Relaxed point defects in Ti11Sc9Si12 (P-62m)

Each is one defect in a periodic cell, named by the atoms that it adds and removes. Nearby atoms may have rearranged, and its site needn't be the most stable one. Unless it was free, the lattice is the bulk crystal's, which may come from another functional.

One interstitial N atom (NSc18Si24Ti22, net moment 14.3 μB), relaxed in r2SCAN with the lattice free:
65
Lattice="3.8323 6.6378 0 3.8323 -6.6378 0 0 0 -21.467" pbc="T T T"
Ti 3.814 -2.217 -20.164
Ti 3.814 2.209 -20.164
Si 6.11 -2.665 -18.864
Si 3.054 -0.004 -18.864
Si 6.11 2.657 -18.864
Sc 4.747 -5.025 -18.836
Sc 5.779 -0.004 -18.836
Sc 4.747 5.017 -18.836
Ti 3.814 -2.217 -17.477
Ti 3.814 2.209 -17.477
Si 5.373 -3.94 -16.124
Si 4.526 -0.004 -16.124
Si 5.373 3.932 -16.124
Sc 6.747 -1.56 -16.046
Sc 1.779 -0.004 -16.046
Sc 6.747 1.552 -16.046
Ti 3.814 -2.217 -14.744
N 7.646 -0.004 -14.738
Ti 3.814 2.209 -14.744
Sc 4.715 -5.081 -13.44
Sc 5.844 -0.004 -13.44
Sc 4.715 5.073 -13.44
Si 6.087 -2.705 -13.334
Si 3.1 -0.004 -13.334
Si 6.087 2.697 -13.334
Ti 3.814 -2.217 -12.047
Ti 3.814 2.209 -12.047
Si 5.309 -4.051 -10.763
Si 4.654 -0.004 -10.763
Si 5.309 4.043 -10.763
Ti 6.678 -1.681 -10.739
Ti 1.917 -0.004 -10.739
Ti 6.678 1.672 -10.739
Ti 3.814 -2.217 -9.444
Ti 3.814 2.209 -9.444
Sc 4.749 -5.021 -8.105
Si 6.112 -2.662 -8.144
Si 3.05 -0.004 -8.144
Sc 5.775 -0.004 -8.105
Si 6.112 2.654 -8.144
Sc 4.749 5.013 -8.105
Ti 3.814 -2.217 -6.741
Ti 3.814 2.209 -6.741
Si 5.35 -3.98 -5.378
Sc 6.711 -1.623 -5.379
Sc 1.851 -0.004 -5.379
Si 4.573 -0.004 -5.378
Sc 6.711 1.615 -5.379
Si 5.35 3.972 -5.378
Ti 3.814 -2.217 -4.015
Ti 3.814 2.209 -4.015
Sc 4.749 -5.021 -2.651
Sc 5.775 -0.004 -2.651
Sc 4.749 5.013 -2.651
Si 6.111 -2.662 -2.613
Si 3.051 -0.004 -2.613
Si 6.111 2.654 -2.613
Ti 3.814 -2.217 -1.317
Ti 3.814 2.209 -1.317
Si 5.311 -4.049 -0.006
Ti 6.676 -1.684 -0.01
Ti 1.921 -0.004 -0.01
Si 4.652 -0.004 -0.006
Ti 6.676 1.676 -0.01
Si 5.311 4.041 -0.006
